Relaxed structures: P63mc BeO(0001)B on Fm-3m Li2O(111)

4 cells of BeO(0001)B on 3 of Li2O(111), with [2-1-10] along [1-21]; the film is strained by +4.0% and +4.0% in the plane and −1.3% along its normal. The learned potential PET-MAD placed the film on the substrate, for up to three pairs of terminations. DFT then relaxed up to 6 Å on each side of the interface, with the rest of the substrate held and the rest of the film rigid, and the same atoms of each slab alone.

The interface (36 Be, 42 Li and 57 O atoms), relaxed in r2SCAN+rVV10:
135
Lattice="0 5.5906 0 -4.8416 -2.7953 0 0 0 50.4" pbc="T T F"
Li -4.84 -0.934 6.994
Li -3.226 1.861 6.994
Li -1.612 4.657 6.994
O -3.225 -0.001 7.621
O -4.839 2.794 7.621
O -1.611 2.794 7.621
Li -4.837 0.932 8.28
Li -1.61 0.932 8.28
Li -3.223 3.727 8.28
Li -3.227 -0.002 9.591
Li -1.614 2.793 9.591
Li 0 5.588 9.591
O -4.837 0.931 10.249
O -1.609 0.931 10.249
O -3.223 3.726 10.249
Li -4.84 -0.934 10.895
Li -3.227 1.862 10.895
Li -1.613 4.657 10.895
Li -3.228 -1.864 12.201
Li -1.614 0.932 12.201
Li 0 3.727 12.201
O -1.614 -0.932 12.86
O -3.228 1.863 12.86
O 0 1.864 12.86
Li -3.228 0 13.518
Li 0 0 13.518
Li -1.614 2.795 13.518
Li -1.614 -0.932 14.836
Li -3.228 1.863 14.836
Li 0 1.864 14.836
O -3.228 0 15.495
O 0 0 15.495
O -1.614 2.795 15.495
Li -3.228 -1.864 16.154
Li -1.614 0.932 16.154
Li 0 3.727 16.154
Li -3.228 0 17.471
Li 0 0 17.471
Li -1.614 2.795 17.471
O -3.228 -1.863 18.13
O -1.614 0.932 18.13
O 0 3.727 18.13
Li -1.614 -0.932 18.789
Li -3.228 1.863 18.789
Li 0 1.864 18.789
Li -1.596 0.942 20.098
Li -3.225 3.703 20.098
Li -0.021 3.735 20.101
O -1.638 -0.923 20.75
O -4.82 -0.919 20.751
O -3.227 1.833 20.751
Li -3.228 -0.005 21.317
Li -4.841 -2.792 21.422
Li -1.616 2.788 21.438
Li -1.647 -0.909 22.737
Li -3.245 1.805 22.748
Li -4.797 -0.91 22.754
O -1.617 2.791 23.329
O -0.003 5.587 23.297
O -3.22 -0.013 23.622
Li -1.348 1.099 24.208
Li -3.213 3.393 24.206
Li -0.32 3.896 24.248
Be -3.233 -0.019 25.146
O -2.498 -1.358 26.017
O -4.747 -0.003 26.018
O -2.448 1.269 26.021
O -0.005 5.555 26.196
Be -1.62 2.763 26.481
Be -4.087 -1.489 26.652
Be -1.544 -0.046 26.655
Be -4.065 1.436 26.659
O -1.618 2.762 28.156
O -4.041 -1.423 28.265
O -1.624 -0.04 28.267
O -4.031 1.362 28.268
Be -2.423 1.361 28.755
Be -0.003 2.763 28.754
Be -2.428 4.159 28.754
Be -0.004 5.557 28.773
O -2.425 1.364 30.391
O -0.004 2.761 30.391
O -2.425 4.159 30.391
O -0.004 5.557 30.391
Be -4.039 -1.432 30.9
Be -1.618 -0.034 30.9
Be -4.039 1.363 30.9
Be -1.618 2.761 30.9
O -4.039 -1.431 32.546
O -1.618 -0.034 32.546
O -4.039 1.364 32.546
O -1.618 2.761 32.546
Be -2.425 1.365 33.055
Be -0.005 2.762 33.055
Be -2.425 4.16 33.055
Be -0.005 5.558 33.055
O -2.425 1.364 34.701
O -0.004 2.761 34.701
O -2.425 4.159 34.701
O -0.004 5.557 34.701
Be -4.039 -1.432 35.21
Be -1.618 -0.034 35.21
Be -4.039 1.363 35.21
Be -1.618 2.761 35.21
O -4.039 -1.431 36.857
O -1.618 -0.034 36.857
O -4.039 1.364 36.857
O -1.618 2.761 36.857
Be -2.425 1.365 37.365
Be -0.005 2.762 37.365
Be -2.425 4.16 37.365
Be -0.005 5.558 37.365
O -2.425 1.364 39.011
O -0.004 2.761 39.011
O -2.425 4.159 39.011
O -0.004 5.557 39.011
Be -4.039 -1.432 39.521
Be -1.618 -0.034 39.521
Be -4.039 1.363 39.521
Be -1.618 2.761 39.521
O -4.047 -1.449 41.162
O -1.601 -0.037 41.162
O -4.047 1.375 41.162
O -1.618 2.76 41.153
Be -0.003 5.555 41.6
Be -2.402 1.401 41.712
Be -0.047 2.759 41.711
Be -2.402 4.12 41.713
O -2.479 -1.339 43.299
O -4.742 -0.034 43.298
O -2.479 1.271 43.298
O -0.004 5.558 43.328
Be -4.014 -1.388 43.457
Be -1.668 -0.033 43.458
Be -4.014 1.32 43.455

The strained slab of P63mc BeO(0001)B alone (36 Be and 36 O atoms), relaxed in r2SCAN+rVV10:
72
Lattice="0 5.5906 0 -4.8416 -2.7953 0 0 0 32" pbc="T T F"
Be -0.812 4.147 7.041
O -0.064 2.852 7.537
O -2.308 4.147 7.538
O -0.064 5.443 7.538
O -2.426 1.352 7.699
Be -4.039 -1.444 7.944
Be -1.683 0.066 8.163
Be -3.911 1.352 8.163
Be -1.683 2.638 8.163
O -4.039 -1.444 9.647
O -1.618 -0.046 9.774
O -4.04 1.352 9.774
O -1.618 2.75 9.774
Be -2.426 1.352 10.287
Be -0.004 2.749 10.255
Be -2.426 4.147 10.255
Be -0.005 5.545 10.255
O -2.425 1.351 11.897
O -0.005 2.749 11.897
O -2.425 4.147 11.897
O -0.005 5.544 11.897
Be -4.039 -1.444 12.406
Be -1.618 -0.047 12.406
Be -4.039 1.351 12.406
Be -1.618 2.749 12.406
O -4.039 -1.444 14.053
O -1.619 -0.046 14.053
O -4.039 1.351 14.053
O -1.619 2.749 14.053
Be -2.426 1.352 14.561
Be -0.005 2.75 14.561
Be -2.426 4.147 14.561
Be -0.005 5.545 14.561
O -2.425 1.351 16.207
O -0.005 2.749 16.207
O -2.425 4.147 16.207
O -0.005 5.544 16.207
Be -4.039 -1.444 16.716
Be -1.618 -0.047 16.716
Be -4.039 1.351 16.716
Be -1.618 2.749 16.716
O -4.039 -1.444 18.363
O -1.619 -0.046 18.363
O -4.039 1.351 18.363
O -1.619 2.749 18.363
Be -2.426 1.352 18.871
Be -0.005 2.75 18.871
Be -2.426 4.147 18.871
Be -0.005 5.545 18.871
O -2.425 1.351 20.518
O -0.005 2.749 20.518
O -2.425 4.147 20.518
O -0.005 5.544 20.518
Be -4.039 -1.444 21.027
Be -1.618 -0.047 21.027
Be -4.039 1.351 21.027
Be -1.618 2.749 21.027
O -4.047 -1.462 22.668
O -1.601 -0.049 22.668
O -4.047 1.363 22.668
O -1.618 2.747 22.659
Be -0.003 5.542 23.107
Be -2.402 1.388 23.218
Be -0.047 2.747 23.217
Be -2.402 4.108 23.219
O -2.479 -1.351 24.805
O -4.742 -0.047 24.804
O -2.479 1.259 24.804
O -0.004 5.545 24.834
Be -4.014 -1.4 24.964
Be -1.668 -0.046 24.965
Be -4.014 1.307 24.961
